Relaxed surfaces of Ga4AsPS3 (Pca21)

Miller indices refer to the conventional cell with roughly a = 6.6 Å, b = 18.9 Å, c = 6.3 Å. A slab's termination, or an adsorbate's site, needn't be the most stable one. Unless it was free, the lattice is the bulk crystal's, which may come from another functional.

A (010) slab (4 As, 16 Ga, 4 P and 12 S atoms), relaxed in r2SCAN+rVV10 with the first 14 atoms held:
36
Lattice="6.2678 0 0 0 6.626 0 0 0 30.8871" pbc="T T F"
P 5.482 3.879 12.439
P 2.348 6.06 12.439
Ga 3.121 3.833 12.48
Ga 6.255 6.106 12.48
Ga 3.121 0.52 14.372
P 5.482 0.566 14.413
P 2.348 2.747 14.413
Ga 6.255 2.793 14.372
Ga 3.17 3.882 16.308
S 5.516 3.865 16.279
Ga 0.037 6.057 16.308
S 2.382 6.074 16.279
S 5.507 0.467 18.091
S 2.373 2.846 18.091
S 5.795 0.414 6.361
S 2.661 2.899 6.361
Ga 4.177 1.592 7.294
Ga 1.043 1.721 7.294
S 2.62 0.134 8.445
S 5.754 3.179 8.445
Ga 3.133 0.624 10.542
Ga 6.267 2.689 10.542
S 5.497 0.488 10.599
S 2.363 2.825 10.599
Ga 3.178 3.919 19.848
Ga 0.044 6.02 19.848
S 5.51 3.838 19.961
S 2.376 6.101 19.961
As 5.459 0.53 21.837
As 2.325 2.783 21.837
Ga 3.033 0.451 21.976
Ga 6.167 2.862 21.976
Ga 3.323 4.172 23.533
Ga 0.189 5.767 23.533
As 5.546 3.665 24.202
As 2.412 6.274 24.202

A (100) slab (8 As, 32 Ga, 8 P and 24 S atoms), relaxed in r2SCAN+rVV10:
72
Lattice="6.2678 0 0 0 18.8812 0 0 0 25.0812" pbc="T T F"
As 2.426 17.837 6.589
S 2.404 2.878 6.802
P 2.413 10.411 6.837
S 2.41 6.622 6.99
S 2.47 14.099 7.043
Ga 0.338 3.031 7.382
S 5.282 4.77 7.444
Ga 0.322 6.52 7.501
Ga 0.257 17.916 7.467
Ga 0.292 10.338 7.582
Ga 2.935 0.959 7.875
Ga 3.097 15.989 8.032
As 5.388 1.063 8.091
Ga 3.016 8.518 8.064
Ga 3.091 12.252 8.105
S 5.503 12.257 8.134
S 5.5 15.986 8.072
P 5.421 8.419 8.203
As 2.303 1.025 10.257
P 2.32 8.471 10.343
S 2.366 12.335 10.342
Ga 0.029 12.357 10.338
Ga 0.037 15.873 10.266
S 2.359 15.923 10.259
Ga 6.159 0.995 10.427
S 2.367 4.765 10.383
Ga 6.227 8.511 10.444
S 5.467 14.137 11.342
Ga 3.011 17.853 11.321
S 5.47 2.946 11.441
Ga 3.13 2.975 11.449
Ga 3.12 6.56 11.444
S 5.476 6.572 11.439
Ga 3.081 10.417 11.4
As 5.423 17.815 11.447
P 5.444 10.466 11.464
S 2.337 2.946 13.641
Ga 6.264 2.975 13.632
S 2.343 6.572 13.642
Ga 6.254 6.56 13.637
P 2.31 10.466 13.618
As 2.289 17.815 13.634
Ga 6.215 10.417 13.682
S 2.333 14.137 13.74
Ga 6.145 17.853 13.76
Ga 3.093 8.511 14.637
Ga 3.025 0.995 14.654
S 5.501 4.765 14.699
P 5.453 8.471 14.738
S 5.5 12.335 14.74
Ga 3.163 12.357 14.743
As 5.437 1.025 14.824
Ga 3.17 15.873 14.816
S 5.493 15.923 14.822
P 2.287 8.419 16.878
S 2.369 12.257 16.948
As 2.254 1.063 16.991
Ga 6.149 8.518 17.017
Ga 6.225 12.252 16.976
S 2.366 15.986 17.01
Ga 6.231 15.989 17.049
Ga 6.069 0.959 17.207
Ga 3.426 10.338 17.499
S 2.148 4.77 17.637
Ga 3.456 6.52 17.58
Ga 3.391 17.916 17.614
Ga 3.472 3.031 17.699
S 5.604 14.099 18.038
S 5.544 6.622 18.091
P 5.547 10.411 18.244
S 5.538 2.878 18.279
As 5.56 17.837 18.492

A (110) slab (8 As, 32 Ga, 8 P and 24 S atoms), relaxed in r2SCAN+rVV10 with the first 28 atoms held:
72
Lattice="6.2678 0 0 0 20.0101 0 0 0 25.5479" pbc="T T F"
Ga 0.064 0.241 10.737
Ga 0.037 10.388 10.721
S 2.382 10.422 10.728
S 2.394 0.297 10.785
Ga 3.065 2.477 11.087
Ga 3.121 12.576 11.108
As 5.476 2.479 11.161
P 5.482 12.553 11.165
Ga 0.064 7.041 11.862
S 2.394 7.026 11.935
Ga 0.037 16.924 11.938
S 2.382 16.902 11.965
S 5.507 9.049 12.289
S 5.507 18.949 12.326
P 2.348 13.274 13.222
As 2.342 3.219 13.269
Ga 6.199 3.263 13.328
Ga 6.255 13.329 13.253
Ga 3.065 5.514 13.532
As 5.476 5.558 13.591
Ga 3.121 15.458 13.607
P 5.482 15.512 13.638
S 2.373 9.837 14.534
S 2.373 19.737 14.571
S 5.528 1.75 14.925
Ga 3.17 11.862 14.921
S 5.516 11.884 14.895
Ga 3.198 1.736 14.998
As 2.389 0.902 6.703
P 2.378 11.082 6.815
As 5.538 3.547 7.095
P 5.509 13.519 7.273
Ga 0.186 1.371 7.474
Ga 0.23 11.472 7.508
Ga 3.313 2.899 7.607
Ga 3.348 12.935 7.736
S 2.444 7.647 8.245
S 2.439 17.542 8.285
Ga 3.123 9.737 8.601
S 5.52 9.729 8.611
S 5.519 19.638 8.625
Ga 3.131 19.629 8.655
As 2.32 4.108 9.431
Ga 6.152 4.053 9.414
Ga 6.216 14.024 9.463
P 2.328 14.08 9.478
S 5.539 6.256 9.825
Ga 3.213 6.346 9.866
Ga 3.194 16.233 9.895
S 5.532 16.193 9.88
As 2.316 6.331 15.687
P 2.329 16.268 15.657
Ga 6.231 16.121 15.795
Ga 6.159 6.174 15.856
S 5.505 18.312 16.018
S 5.496 8.393 16.058
Ga 3.168 8.582 16.208
Ga 3.166 18.43 16.198
Ga 3.371 4.603 16.947
Ga 3.406 14.663 16.892
S 2.376 2.566 17.036
Ga 6.242 2.633 16.993
S 2.367 12.657 16.985
Ga 6.228 12.747 16.965
Ga 0.393 9.536 17.627
P 5.535 14.863 17.625
Ga 0.407 19.417 17.618
As 5.559 4.825 17.78
S 2.386 8.966 18.279
S 2.385 18.789 18.275
S 5.57 1.078 18.466
S 5.55 11.216 18.451

A (120) slab (8 As, 32 Ga, 8 P and 24 S atoms), relaxed in r2SCAN+rVV10 with the first 30 atoms held:
72
Lattice="6.2678 0 0 0 23.0677 0 0 0 26.0294" pbc="T T F"
Ga 0.064 13.548 10.787
S 2.394 13.554 10.861
Ga 3.065 8.945 11.278
As 5.476 8.967 11.348
Ga 0.064 6.698 11.547
S 2.394 6.765 11.578
S 5.516 2.538 11.828
Ga 3.17 2.572 11.825
P 2.348 0.368 11.984
Ga 6.255 0.361 12.046
Ga 3.17 19.018 12.425
S 5.516 19.032 12.393
S 2.373 16.964 12.601
Ga 3.065 12.531 12.808
As 5.476 12.589 12.853
As 2.342 10.25 13.176
Ga 6.199 10.309 13.221
S 5.507 5.875 13.429
Ga 0.037 3.821 13.605
S 2.382 3.807 13.636
Ga 3.121 22.478 13.984
P 5.482 22.471 14.045
Ga 0.037 20.268 14.204
S 2.382 20.301 14.202
Ga 3.198 16.142 14.482
S 5.528 16.074 14.451
As 2.342 13.873 14.681
Ga 6.199 13.895 14.752
Ga 3.198 9.291 15.243
S 5.528 9.285 15.169
S 5.651 15.735 6.589
As 5.561 8.829 7.118
S 2.657 13.422 7.35
As 2.405 6.182 7.482
Ga 3.343 8.339 7.791
Ga 4.04 15.065 7.913
Ga 0.203 6.845 8.092
S 2.458 16.805 8.319
Ga 0.147 16.764 8.413
P 5.666 18.978 8.45
Ga 3.538 18.587 9.023
S 5.565 12.14 9.08
Ga 3.227 12.225 9.091
Ga 6.158 9.93 9.222
As 2.321 9.99 9.217
Ga 3.137 5.501 9.723
S 5.528 5.516 9.697
S 2.447 3.399 9.904
S 5.3 15.45 10.073
P 5.63 22.351 10.066
P 2.357 19.991 10.43
Ga 6.225 20.106 10.395
Ga 3.481 21.999 10.599
Ga 0.346 0.849 15.434
Ga 3.083 2.742 15.633
P 5.485 2.852 15.603
Ga 0.451 17.512 15.754
S 2.157 7.394 15.916
P 2.495 0.491 15.962
S 5.599 19.344 16.11
Ga 3.454 12.635 16.372
S 2.459 17.066 16.422
S 2.444 10.723 16.949
Ga 0.023 10.772 16.906
Ga 0.395 4.273 17.001
As 5.652 13.11 17.006
P 2.523 3.877 17.575
Ga 3.27 6.091 17.597
S 5.583 6.081 17.635
Ga 0.904 7.825 18.052
S 5.832 9.49 18.632
S 2.499 7.145 19.398

A (130) slab (12 As, 48 Ga, 12 P and 36 S atoms), relaxed in r2SCAN+rVV10 with the first 44 atoms held:
108
Lattice="6.2678 0 0 0 27.416 0 0 0 27.2963" pbc="T T F"
Ga 0.064 20.862 11.043
S 2.394 20.883 11.115
Ga 0.037 7.081 11.167
S 2.382 7.073 11.2
S 5.516 26.556 11.533
S 5.528 12.747 11.618
Ga 3.17 26.549 11.567
Ga 3.198 12.767 11.69
S 2.373 24.57 12.146
S 2.373 10.785 12.226
Ga 3.121 2.832 12.41
Ga 3.065 16.447 12.435
P 5.482 2.838 12.472
As 5.476 16.483 12.5
Ga 0.037 0.709 13.064
S 2.382 0.742 13.055
Ga 0.064 14.298 13.144
S 2.394 14.37 13.161
Ga 3.065 20.265 13.226
Ga 3.121 6.537 13.32
P 5.482 6.599 13.323
As 5.476 20.331 13.258
P 2.348 4.418 13.974
Ga 6.255 4.481 13.976
As 2.342 18.102 14.038
Ga 6.199 18.169 14.07
S 5.528 24.064 14.136
Ga 3.17 10.309 14.232
S 5.516 10.276 14.241
Ga 3.198 24.136 14.153
P 2.348 8.18 14.824
As 2.342 21.951 14.797
Ga 6.255 8.186 14.886
Ga 6.199 21.987 14.861
S 5.507 0.233 15.07
S 5.507 13.864 15.151
Ga 0.064 25.667 15.606
Ga 0.037 11.885 15.73
S 2.394 25.687 15.678
S 2.382 11.878 15.763
Ga 3.17 3.937 16.13
S 5.516 3.944 16.097
S 5.528 17.551 16.182
Ga 3.198 17.571 16.253
S 5.647 22.168 6.494
S 5.597 8.025 6.834
Ga 3.583 7.784 7.538
As 5.638 11.73 7.612
S 2.415 5.958 7.7
S 2.66 20.048 7.701
P 5.656 25.711 7.666
Ga 4.039 21.771 7.927
S 2.29 9.584 8.012
S 2.451 23.556 8.018
Ga 0.139 23.536 8.08
Ga 3.451 11.457 8.337
Ga 3.528 25.45 8.314
Ga 6.201 9.509 8.438
As 5.647 15.502 8.375
P 5.599 1.901 8.56
Ga 3.434 15.288 9.068
Ga 3.46 1.69 9.202
Ga 6.094 13.312 9.399
P 2.341 27.105 9.418
Ga 6.207 27.187 9.361
As 2.29 13.227 9.464
Ga 3.234 19.232 9.648
Ga 3.196 5.465 9.73
S 5.527 5.461 9.699
S 5.568 19.14 9.668
S 5.297 22.585 9.969
Ga 6.151 16.979 10.221
As 2.318 17.069 10.216
Ga 6.206 3.317 10.288
P 2.319 3.38 10.284
S 5.571 9.075 10.535
S 2.437 1.942 16.761
P 5.453 7.638 17.012
Ga 3.072 7.701 17.008
As 5.452 21.365 17.08
Ga 3.017 21.455 17.076
S 2.163 15.849 17.327
Ga 0.062 5.552 17.566
S 2.393 5.557 17.597
Ga 0.1 19.202 17.648
S 2.434 19.294 17.628
As 5.424 25.207 17.832
Ga 3.073 11.247 17.935
P 5.475 11.329 17.878
Ga 2.96 25.122 17.897
Ga 0.326 9.328 18.095
Ga 0.3 23.145 18.228
P 2.465 9.117 18.737
Ga 3.067 1.509 18.858
As 2.513 22.932 18.921
Ga 0.394 12.984 18.982
Ga 0.317 26.976 18.959
Ga 3.273 14.898 19.217
S 5.424 1.434 19.284
S 5.585 14.878 19.278
Ga 0.906 16.663 19.369
S 5.549 5.06 19.597
P 2.522 12.723 19.63
S 5.794 18.386 19.596
As 2.504 26.704 19.685
Ga 0.449 3.234 19.758
S 2.463 2.992 20.462
S 2.513 16.266 20.803
